Relaxed surfaces of Se3Sr4As2Cd2 (P63/mmc)

Miller indices refer to the conventional cell with roughly a = 4.4 Å, c = 36.8 Å. A slab's termination, or an adsorbate's site, needn't be the most stable one. Unless it was free, the lattice is the bulk crystal's, which may come from another functional.

A (0001) slab (4 As, 4 Cd, 6 Se and 8 Sr atoms), relaxed in r2SCAN+rVV10:
22
Lattice="4.4182 0 0 -2.2091 3.8263 0 0 0 50.2551" pbc="T T F"
Cd 2.209 1.275 7.91
As 0 2.551 8.51
Sr 0 0 10.46
Se 2.209 1.275 12.259
Sr 0 2.551 14.057
Se 0 0 15.936
Sr 0 2.551 17.815
Se 2.209 1.275 19.613
Sr 0 0 21.412
As 0 2.551 23.262
Cd 2.209 1.275 24.164
Cd 0 2.551 26.091
As 2.209 1.275 26.993
Sr 0 0 28.843
Se 0 2.551 30.642
Sr 2.209 1.275 32.44
Se 0 0 34.319
Sr 2.209 1.275 36.198
Se 0 2.551 37.996
Sr 0 0 39.795
As 2.209 1.275 41.745
Cd 0 2.551 42.345

A (10-18) slab (16 As, 16 Cd, 24 Se and 32 Sr atoms), relaxed in r2SCAN+rVV10 with the first 30 atoms held:
88
Lattice="4.4182 0 0 0 47.8622 0 0 0 27.5847" pbc="T T F"
Sr 2.209 20.585 11.61
As 2.209 32.565 11.622
Se 0 3.373 12.223
Cd 2.209 9.319 12.192
Se 2.209 17.57 12.42
Cd 0 11.625 12.451
Sr 0 0.359 13.033
As 0 36.241 13.021
Sr 2.209 14.556 13.231
Sr 2.209 38.488 13.231
Cd 2.209 34.74 13.432
Se 0 40.686 13.401
As 2.209 7.002 13.583
Sr 2.209 42.885 13.571
Se 0 21.214 13.792
Se 0 45.145 13.792
As 2.209 11.494 14.002
Sr 2.209 23.474 14.014
Se 0 25.673 14.184
Cd 2.209 31.619 14.153
Sr 2.209 3.94 14.354
Sr 2.209 27.871 14.354
Sr 0 18.138 14.552
As 0 30.118 14.563
Cd 0 6.872 15.133
Se 2.209 0.926 15.164
Cd 2.209 9.178 15.393
Se 0 15.123 15.362
As 2.209 33.794 15.963
Sr 2.209 45.774 15.975
As 2.209 11.814 7.484
Se 0 25.953 8.091
Sr 2.209 28.083 8.185
Se 0 30.408 8.278
Sr 2.209 32.581 8.497
As 0 34.919 8.541
Sr 2.209 8.746 8.68
Cd 2.209 36.342 8.743
Cd 0 11.416 8.754
Sr 0 23.042 8.918
Se 2.209 5.753 9.322
Se 0 20.024 9.555
Cd 2.209 13.295 9.678
As 2.209 38.754 9.921
Sr 2.209 2.874 10.248
Sr 0 40.955 10.313
Sr 0 17.173 10.406
Se 2.209 43.186 10.44
Cd 0 37.348 10.593
As 0 9.443 10.664
Sr 0 45.317 10.716
Se 2.209 23.631 10.905
Se 2.209 47.689 10.852
As 0 14.047 11.033
Sr 0 25.99 11.111
Cd 0 34.096 11.124
Sr 0 6.369 11.344
Se 2.209 28.117 11.291
Sr 0 30.318 11.378
Sr 0 12.128 16.241
Sr 0 36.041 16.206
Se 2.209 38.242 16.293
Cd 0 32.263 16.46
Sr 0 40.369 16.474
As 0 4.45 16.552
Se 2.209 18.67 16.732
Se 2.209 42.728 16.68
As 0 9.054 16.921
Sr 0 21.042 16.869
Cd 0 29.011 16.992
Se 2.209 23.173 17.144
Sr 0 1.324 17.178
Sr 2.209 15.623 17.337
Sr 0 25.404 17.271
As 2.209 27.605 17.664
Cd 2.209 5.202 17.907
Se 0 46.335 18.029
Se 2.209 12.744 18.262
Sr 0 43.317 18.667
Cd 0 7.081 18.831
Cd 2.209 30.017 18.842
Sr 2.209 9.751 18.905
As 0 31.44 19.044
Sr 2.209 33.778 19.087
Se 0 35.951 19.307
Sr 2.209 38.276 19.399
Se 0 40.406 19.493
As 2.209 6.683 20.101

A (10-14) slab (12 As, 12 Cd, 18 Se and 24 Sr atoms), relaxed in r2SCAN+rVV10:
66
Lattice="4.4182 0 0 0 39.8503 0 0 0 26.4688" pbc="T T F"
Se 2.209 21.548 7.83
Se 0 5.305 8.341
As 0 13.11 8.261
Sr 2.209 3.199 8.508
Se 0 1.049 8.902
Cd 0 34.049 9.154
Sr 2.209 38.823 9.336
Sr 2.209 19.171 9.356
Sr 0 22.681 9.366
As 2.209 32.647 9.421
Cd 2.209 13.217 9.617
Cd 0 15.289 9.735
As 0 36.63 9.687
Sr 2.209 6.483 9.998
Sr 0 30.515 10.074
Sr 0 10.759 10.383
Se 2.209 28.412 10.542
Cd 2.209 35.486 10.73
As 2.209 16.391 10.789
Se 0 20.139 11.221
Sr 0 26.364 11.167
Se 2.209 24.166 11.313
Se 2.209 3.929 11.687
Se 0 7.991 11.7
Sr 0 1.737 11.931
As 2.209 11.85 12.124
Cd 2.209 32.627 12.148
Se 2.209 39.45 12.357
Cd 2.209 14.526 12.73
Sr 0 17.527 12.785
Sr 0 37.305 12.885
Sr 2.209 21.449 12.977
As 0 31.339 13.069
As 2.209 35.135 13.4
Sr 0 5.176 13.492
Sr 2.209 29.169 13.584
Sr 2.209 9.098 13.684
Cd 0 12.098 13.739
Se 0 27.025 14.112
As 0 14.774 14.345
Cd 0 33.847 14.321
Sr 2.209 24.888 14.538
Se 2.209 18.634 14.769
Se 0 22.695 14.781
Se 0 2.458 15.155
Se 2.209 6.485 15.248
Sr 2.209 0.261 15.302
As 0 10.233 15.68
Cd 0 30.988 15.739
Se 0 38.062 15.926
Sr 2.209 15.865 16.086
Sr 2.209 35.96 16.395
Sr 0 20.141 16.47
Cd 2.209 11.336 16.734
As 2.209 29.845 16.782
Cd 0 13.407 16.852
As 0 33.828 17.048
Sr 2.209 3.943 17.103
Sr 0 7.454 17.112
Sr 0 27.652 17.132
Cd 2.209 32.425 17.315
Se 2.209 25.575 17.567
Sr 0 23.425 17.961
Se 2.209 21.319 18.128
As 2.209 13.514 18.207
Se 0 5.076 18.639
